Relaxed point defects in LaBaOClH2 (P4/nmm)

Each is one defect in a periodic cell, named by the atoms that it adds and removes. Nearby atoms may have rearranged, and its site needn't be the most stable one. Unless it was free, the lattice is the bulk crystal's, which may come from another functional.

K in place of one Ba atom (Ba15Cl16H32KLa16O16, charge -1), relaxed in r2SCAN+rVV10:
96
Lattice="8.3676 8.3676 0 -8.3676 8.3676 0 0 0 13.1788" pbc="T T T"
O -1.038 1.047 0.036
O 1.048 3.129 0.032
O 3.134 5.232 -0.001
O -7.321 7.33 0.034
O -5.24 9.415 0.033
O -3.135 11.503 0
La 1.044 1.044 1.231
La -3.139 5.23 1.18
La 1.045 5.226 1.191
La 5.227 5.229 1.182
La -3.143 9.413 1.19
La 1.044 9.413 1.176
La 5.233 9.412 1.189
La 1.045 13.6 1.189
H 1.041 3.155 2.797
H -1.048 5.231 2.789
H 3.137 5.234 2.789
H -3.136 7.319 2.791
H 1.045 7.328 2.786
H 5.226 7.321 2.79
H -5.214 9.411 2.798
H -1.039 9.413 2.786
H 3.131 9.415 2.787
H 7.301 9.413 2.801
H -3.135 11.506 2.789
H 1.048 11.499 2.788
H 5.224 11.505 2.792
H -1.047 13.595 2.788
H 3.137 13.591 2.791
H 1.043 15.669 2.801
Ba -1.04 3.133 4.417
Ba 3.133 3.132 4.424
Ba -5.234 7.33 4.419
Ba -1.052 7.318 4.398
Ba 3.139 7.314 4.398
Ba 7.324 7.325 4.417
Ba -1.057 11.507 4.401
Ba 3.14 11.507 4.393
Cl 1.042 1.044 5.451
Cl -3.14 5.227 5.476
Cl 1.043 5.243 5.485
Cl 5.229 5.231 5.477
Cl -3.126 9.411 5.484
Cl 1.046 9.413 5.484
Cl 5.214 9.414 5.484
Cl 1.046 13.583 5.483
Cl -1.051 3.139 7.664
Cl 3.139 3.14 7.665
Cl -5.229 7.315 7.663
Cl -1.043 7.322 7.672
Cl 3.136 7.323 7.673
Cl 7.317 7.317 7.665
Cl -1.042 11.503 7.674
Cl 3.136 11.503 7.672
K 1.046 1.045 8.807
Ba -3.136 5.233 8.755
Ba 1.047 5.182 8.77
Ba -3.186 9.413 8.766
Ba 1.045 9.411 8.767
Ba 5.274 9.411 8.773
Ba -3.141 13.591 8.752
Ba 1.045 13.642 8.773
H -3.146 3.151 10.37
H -5.217 5.221 10.371
H -1.062 5.236 10.369
H 3.15 5.237 10.37
H -3.132 7.306 10.373
H 1.045 7.312 10.365
H 5.224 7.309 10.373
H -1.057 9.413 10.368
H 3.15 9.414 10.363
H -3.131 11.52 10.371
H 1.046 11.518 10.365
H -1.06 13.591 10.371
H 1.044 3.224 10.459
H -5.146 9.412 10.462
H 7.233 9.411 10.458
H 1.044 15.599 10.46
La -1.028 3.117 11.975
La 3.117 3.117 11.973
La -5.251 7.34 11.972
La -1.052 7.315 11.973
La 3.141 7.315 11.974
La 7.341 7.341 11.973
La -1.054 11.51 11.975
La 3.141 11.509 11.975
O -1.045 5.23 13.177
O -3.138 7.323 13.174
O 1.044 7.321 13.173
O 5.228 7.323 13.173
O -1.047 9.412 13.171
O 3.136 9.412 13.173
O 1.044 11.505 13.172
O 5.227 11.503 13.176
O -1.045 13.598 13.174
O 3.135 13.596 13.174

K in place of one Ba atom (Ba15Cl16H32KLa16O16, charge +1), loosely relaxed in r2SCAN+rVV10:
96
Lattice="8.3676 8.3676 0 -8.3676 8.3676 0 0 0 13.1788" pbc="T T T"
O -1.064 1.069 0.03
O -1.087 5.247 0.021
O 3.153 5.27 0.047
O -7.327 7.328 0.034
O -3.149 7.31 0.027
O 5.229 7.35 0.018
O 3.116 9.419 0.026
O 1.021 11.512 0.02
O 5.204 11.511 0.044
O -3.131 11.55 0.044
O -1.049 13.623 0.02
O 3.119 13.592 0.048
La 1.04 1.072 1.152
La 1.011 5.253 1.185
La -3.144 9.408 1.19
La 1.023 9.422 1.218
La 5.21 9.411 1.248
La 1.013 13.606 1.247
La -3.148 5.247 1.261
La 5.255 5.287 1.252
H 1.03 3.159 2.722
H -5.239 9.429 2.728
H -1.058 1.058 2.785
H -1.048 5.246 2.799
H 3.116 5.248 2.806
H -3.152 7.347 2.804
H 1.03 7.329 2.787
H 5.214 7.339 2.816
H -1.066 9.429 2.79
H 3.114 9.429 2.81
H -3.15 11.515 2.807
H 1.028 11.512 2.811
H 5.209 11.516 2.82
H -1.059 13.615 2.818
H 3.118 13.61 2.823
H 1.024 15.707 2.787
Ba 3.11 3.146 4.378
Ba -1.061 3.154 4.409
Ba -5.248 7.342 4.411
Ba -1.059 7.339 4.397
Ba 3.124 7.339 4.42
Ba 7.297 7.336 4.422
Ba -1.063 11.525 4.423
Ba 3.125 11.524 4.435
Cl 1.027 1.064 5.398
Cl 1.046 5.242 5.482
Cl 5.171 5.208 5.518
Cl -3.146 5.258 5.495
Cl -3.157 9.447 5.476
Cl 1.026 9.429 5.511
Cl 5.218 9.439 5.505
Cl 1.035 13.621 5.504
Cl -1.041 3.196 7.691
Cl 7.204 7.243 7.651
Cl -5.22 7.383 7.695
Cl -1.04 7.355 7.659
Cl 3.137 7.352 7.697
Cl -1.042 11.549 7.698
Cl 3.137 11.548 7.712
Cl 3.016 3.06 7.79
K 0.833 0.918 8.449
Ba 1.024 5.295 8.675
Ba -3.082 9.426 8.658
Ba 5.165 5.198 8.784
Ba -3.151 5.259 8.772
Ba 5.261 9.447 8.78
Ba 1.061 9.463 8.785
Ba 1.047 13.679 8.786
H -5.505 10.006 9.898
H -1.015 1.148 10.415
H -3.17 3.183 10.417
H -5.225 5.235 10.422
H -0.963 5.173 10.378
H 2.997 5.151 10.41
H 1.035 7.344 10.357
H 5.202 7.312 10.395
H -7.246 7.401 10.421
H -3.222 7.437 10.383
H -1.054 9.436 10.357
H 3.152 9.439 10.403
H -5.724 9.466 10.406
H -3.236 11.4 10.398
H 1.037 11.557 10.405
H -1.09 13.604 10.395
La -1.174 3.146 12.034
La -5.25 7.216 12.046
La -1.063 7.342 11.983
La 3.129 7.365 12.002
La 7.325 7.357 11.988
La -1.032 11.528 12
La 3.109 11.503 12.012
La 3.232 3.257 12.098
O 1.038 3.176 13.031
O -5.22 9.431 13.039
O 1.018 7.332 13.17
O -1.068 9.42 13.172

K in place of one Ba atom (Ba15Cl16H32KLa16O16, atomic moments summing to 0.3 μB), loosely relaxed in r2SCAN+rVV10:
96
Lattice="8.3676 8.3676 0 -8.3676 8.3676 0 0 0 13.1788" pbc="T T T"
O -1.034 1.054 0.032
O -3.126 3.136 0.005
O -5.229 5.235 0.009
O -1.049 5.231 0.008
O 3.168 5.261 0.048
O -7.309 7.331 0.031
O -3.129 7.307 0.005
O 5.248 7.334 0.013
O 3.144 9.413 0.006
O -3.097 11.532 0.045
O 1.051 11.504 0.013
O -1.024 13.611 0.012
La -3.126 5.235 1.209
La 1.038 5.243 1.195
La -7.302 9.424 1.191
La -3.119 9.399 1.198
La 1.053 9.41 1.198
La 5.24 9.407 1.214
La -3.096 13.631 1.234
La 1.045 13.601 1.218
H -1.047 1.046 2.789
H -3.134 3.139 2.798
H 1.051 3.157 2.763
H -5.218 5.224 2.802
H -1.037 5.239 2.796
H 3.143 5.24 2.809
H -3.122 7.322 2.799
H 1.05 7.324 2.801
H 5.235 7.33 2.808
H -5.205 9.41 2.769
H -1.032 9.409 2.797
H 3.14 9.411 2.804
H -3.122 11.503 2.806
H 1.054 11.499 2.8
H -1.032 13.595 2.805
H 1.054 15.678 2.796
Ba -1.038 3.136 4.403
Ba -5.226 7.321 4.394
Ba -1.036 7.322 4.395
Ba 3.147 7.324 4.402
Ba -5.227 11.5 4.397
Ba -1.039 11.507 4.409
Ba 3.146 11.505 4.411
Ba -1.039 15.686 4.403
Cl -7.321 9.405 5.39
Cl -3.127 5.235 5.484
Cl 1.054 5.241 5.483
Cl -3.124 9.41 5.483
Cl 1.051 9.409 5.504
Cl 5.233 9.415 5.491
Cl -3.147 13.584 5.487
Cl 1.057 13.593 5.494
Cl -1.121 15.601 7.637
Cl -1.042 3.157 7.667
Cl -5.212 7.318 7.667
Cl -1.04 7.331 7.688
Cl 3.142 7.321 7.691
Cl -5.273 11.46 7.684
Cl -1.048 11.498 7.692
Cl 3.151 11.508 7.697
K -7.459 9.271 8.473
Ba 1.052 5.201 8.734
Ba -3.172 9.417 8.727
Ba -3.131 5.233 8.775
Ba 1.057 9.425 8.786
Ba 5.287 9.412 8.78
Ba -3.172 13.559 8.778
Ba 1.05 13.632 8.787
H 1.508 2.586 10.301
H -1.073 1.074 10.422
H -3.144 3.152 10.396
H -5.208 5.216 10.398
H -1.002 5.196 10.377
H 3.095 5.193 10.402
H 1.055 7.315 10.368
H 5.218 7.293 10.382
H -3.194 7.387 10.38
H -1.058 9.416 10.362
H 3.158 9.417 10.389
H -6.355 10.252 10.387
H -3.185 11.433 10.406
H 1.056 11.514 10.385
H -1.074 13.572 10.382
H 1.075 15.63 10.433
La -1.081 3.118 12.005
La -5.25 7.277 12.007
La -1.041 7.32 11.98
La 3.155 7.334 11.995
La -1.022 11.515 11.995
La 3.139 11.502 11.992
La -1.018 15.713 11.975
La -5.151 11.578 12.08
O 1.058 3.153 13.139
O -5.192 9.417 13.147
O 1.046 7.323 13.17
O -1.038 9.407 13.171
